Relaxed structures: monolayer ZrSe3 on NbSe2

The learned potential PET-MAD placed the sheet on the contact. DFT then relaxed the sheet and the contact's outer planes.

The sheet on a slab of the contact (Nb20Se70Zr10), relaxed in r2SCAN+rVV10:
100
Lattice="-7.5221 5.4483 0 -3.7611 -10.8965 0 0 0 33.5817" pbc="T T F"
Se -3.134 -9.08 7.099
Se -6.519 -7.991 7.099
Se -3.886 -5.811 7.099
Se -7.271 -4.722 7.099
Se -1.254 -3.632 7.099
Se -4.639 -2.542 7.099
Se -8.024 -1.453 7.099
Se -2.006 -0.363 7.099
Se -5.391 0.726 7.099
Se -6.143 3.995 7.099
Nb -5.14 -9.444 8.78
Nb -2.507 -7.264 8.78
Nb -5.892 -6.175 8.78
Nb -9.277 -5.085 8.78
Nb -3.26 -3.995 8.78
Nb -6.645 -2.906 8.78
Nb -0.627 -1.816 8.78
Nb -4.012 -0.726 8.78
Nb -7.397 0.363 8.78
Nb -4.764 2.543 8.78
Se -3.134 -9.08 10.446
Se -6.519 -7.991 10.446
Se -3.886 -5.811 10.446
Se -7.271 -4.722 10.446
Se -1.254 -3.632 10.446
Se -4.639 -2.542 10.446
Se -8.024 -1.453 10.446
Se -2.006 -0.363 10.446
Se -5.391 0.726 10.446
Se -6.143 3.995 10.446
Se -4.616 -7.737 13.448
Se -5.339 -4.484 13.443
Se -6.833 2.077 13.434
Se -7.949 -6.62 13.499
Se -1.963 -5.567 13.473
Se -8.743 -3.379 13.539
Se -2.689 -2.278 13.496
Se -6.132 -1.208 13.461
Se -0.094 -0.082 13.501
Se -3.492 0.997 13.533
Nb -2.677 -7.389 15.149
Nb -3.401 -4.163 15.123
Nb -6.669 -3.086 15.14
Nb -4.158 -0.897 15.128
Nb -7.495 0.274 15.117
Nb -8.164 3.481 15.141
Nb -5.233 -9.493 15.174
Nb -5.952 -6.317 15.169
Nb -9.41 -5.283 15.175
Nb -4.931 2.482 15.166
Se -1.952 -5.55 16.788
Se -8.729 -3.364 16.791
Se -2.701 -2.279 16.763
Se -6.133 -1.192 16.795
Se -0.104 -0.102 16.841
Se -3.508 0.982 16.788
Se -4.597 -7.729 16.898
Se -7.948 -6.623 16.86
Se -5.315 -4.459 16.853
Se -6.86 2.061 16.859
Se -9.916 -1.847 20.228
Se -6.152 0.467 20.233
Se -6.161 3.592 20.244
Se -6.167 -7.321 20.257
Se -9.91 -4.957 20.268
Se -6.177 -4.972 20.269
Se -2.413 -4.946 20.281
Se -6.15 -1.882 20.288
Se -2.388 -1.868 20.288
Se -2.376 0.482 20.256
Zr -8.043 -6.145 21.894
Zr -4.281 -6.144 21.886
Zr -8.04 -0.688 21.883
Zr -4.271 -0.685 21.892
Zr -0.51 -0.688 21.895
Se -4.276 -8.862 22.849
Se -8.041 -3.414 22.849
Se -8.033 2.033 22.849
Se -4.278 2.032 22.849
Se -4.278 -3.415 22.851
Se -9.917 -6.14 23.881
Se -6.157 -6.139 23.875
Se -2.397 -6.141 23.87
Se -6.159 -0.689 23.871
Se -2.394 -0.689 23.878
Zr -6.157 -8.863 24.835
Zr -9.918 -3.413 24.835
Zr -6.158 -3.413 24.834
Zr -2.395 -3.416 24.833
Zr -6.157 2.031 24.836
Se -4.276 -10.036 26.466
Se -8.037 -7.69 26.466
Se -4.277 -7.688 26.465
Se -8.037 -4.588 26.465
Se -4.277 -4.589 26.463
Se -8.037 -2.239 26.465
Se -4.276 -2.241 26.462
Se -8.039 0.857 26.464
Se -4.275 0.859 26.466
Se -8.039 3.206 26.465

The sheet on a slab of the contact (Nb30Se108Zr16), relaxed in r2SCAN+rVV10:
154
Lattice="7.5221 5.4483 0 -7.5221 16.3448 0 0 0 33.3133" pbc="T T F"
Se 0.167 2.058 7.017
Se 5.683 4.601 7.017
Se 2.173 4.964 7.017
Se -1.337 5.327 7.017
Se 4.179 7.87 7.017
Se 0.669 8.233 7.017
Se -2.842 8.596 7.017
Se 2.675 11.139 7.017
Se -0.836 11.502 7.017
Se -4.346 11.865 7.017
Se 1.17 14.408 7.017
Se -2.34 14.771 7.017
Se -5.851 15.134 7.017
Se -0.334 17.677 7.017
Se -3.845 18.04 7.017
Nb 3.845 3.753 8.662
Nb 0.334 4.117 8.662
Nb 5.851 6.659 8.662
Nb 2.34 7.022 8.662
Nb -1.17 7.385 8.662
Nb 4.346 9.928 8.662
Nb 0.836 10.291 8.662
Nb -2.675 10.654 8.662
Nb 2.842 13.197 8.662
Nb -0.669 13.56 8.662
Nb -4.179 13.923 8.662
Nb 1.337 16.466 8.662
Nb -2.173 16.829 8.662
Nb -5.683 17.192 8.662
Nb -0.167 19.735 8.662
Se 0.167 2.058 10.29
Se 5.683 4.601 10.29
Se 2.173 4.964 10.29
Se -1.337 5.327 10.29
Se 4.179 7.87 10.29
Se 0.669 8.233 10.29
Se -2.842 8.596 10.29
Se 2.675 11.139 10.29
Se -0.836 11.502 10.29
Se -4.346 11.865 10.29
Se 1.17 14.408 10.29
Se -2.34 14.771 10.29
Se -5.851 15.134 10.29
Se -0.334 17.677 10.29
Se -3.845 18.04 10.29
Se 2.035 2.936 13.321
Se -1.5 3.299 13.283
Se 4.082 5.815 13.335
Se 0.559 6.183 13.347
Se -2.978 6.554 13.28
Se 2.546 9.103 13.325
Se -4.49 9.8 13.32
Se 1.047 12.384 13.305
Se -2.461 12.746 13.328
Se -5.988 13.086 13.265
Se -0.452 15.627 13.337
Se -7.493 16.322 13.314
Se -1.965 18.917 13.305
Se -0.962 9.463 13.366
Se -3.972 15.988 13.36
Nb 5.973 6.747 14.942
Nb 2.429 7.057 14.941
Nb -1.186 7.343 14.948
Nb 1.426 16.565 14.947
Nb -2.09 16.892 14.943
Nb -5.691 17.235 14.944
Nb 3.896 3.737 14.951
Nb 0.313 4.082 14.953
Nb 4.421 10.003 14.953
Nb 0.93 10.371 14.954
Nb -2.696 10.713 14.953
Nb 2.915 13.178 14.955
Nb -0.596 13.558 14.957
Nb -4.203 13.861 14.954
Nb -0.083 19.7 14.951
Se -0.967 9.471 16.538
Se -3.968 15.99 16.538
Se 2.032 2.929 16.59
Se -1.504 3.292 16.625
Se 4.093 5.815 16.562
Se 0.572 6.188 16.56
Se -2.967 6.558 16.64
Se 2.542 9.101 16.579
Se -4.494 9.81 16.585
Se 1.052 12.388 16.623
Se -2.461 12.75 16.601
Se -0.453 15.636 16.564
Se -7.484 16.322 16.583
Se -1.97 18.912 16.608
Se -5.991 13.084 16.656
Se 3.232 3.246 20.036
Se -0.578 6.308 20.036
Se 3.179 6.326 20.042
Se 6.94 6.341 20.029
Se -0.523 8.656 20.047
Se 3.189 11.747 20.02
Se -4.324 11.769 19.969
Se -0.564 11.752 19.989
Se -4.297 14.117 19.987
Se -0.533 14.099 19.993
Se 3.233 14.095 20.024
Se -4.336 17.243 19.997
Se -0.567 17.234 19.976
Se -0.534 19.582 20.004
Se -0.523 3.24 20.065
Se 3.241 8.674 20.07
Zr -2.432 12.933 21.617
Zr 1.324 12.928 21.637
Zr -2.426 18.394 21.633
Zr 1.333 18.389 21.616
Zr 1.337 2.049 21.66
Zr -2.435 7.48 21.661
Zr 1.328 7.486 21.676
Zr 5.093 7.493 21.679
Se 1.331 4.767 22.635
Se 5.092 4.768 22.618
Se -2.432 10.211 22.597
Se 1.329 10.211 22.621
Se 5.091 10.213 22.636
Se -6.191 15.665 22.595
Se -2.43 15.663 22.579
Se 1.33 15.661 22.58
Se -4.311 12.937 23.604
Se -0.561 12.936 23.614
Se 3.198 12.935 23.634
Se -4.298 18.388 23.632
Se -0.541 18.387 23.611
Se -0.541 2.042 23.653
Se -0.559 7.487 23.654
Se 3.209 7.489 23.662
Zr -0.55 4.765 24.622
Zr 3.217 4.763 24.612
Zr -4.318 10.216 24.574
Zr -0.56 10.217 24.595
Zr 3.204 10.216 24.614
Zr -4.305 15.66 24.572
Zr -0.551 15.663 24.565
Zr -0.541 21.107 24.592
Se 1.337 3.588 26.246
Se -2.436 5.942 26.247
Se 1.337 5.936 26.247
Se 5.106 5.933 26.233
Se -2.446 9.046 26.216
Se 1.315 9.046 26.235
Se 5.085 9.041 26.247
Se -2.449 11.394 26.215
Se 1.314 11.394 26.233
Se -6.175 14.481 26.212
Se -2.422 14.485 26.2
Se 1.325 14.491 26.201
Se -6.178 16.829 26.214
Se -2.428 16.833 26.201
Se 1.32 16.838 26.201
Se -2.415 19.929 26.231
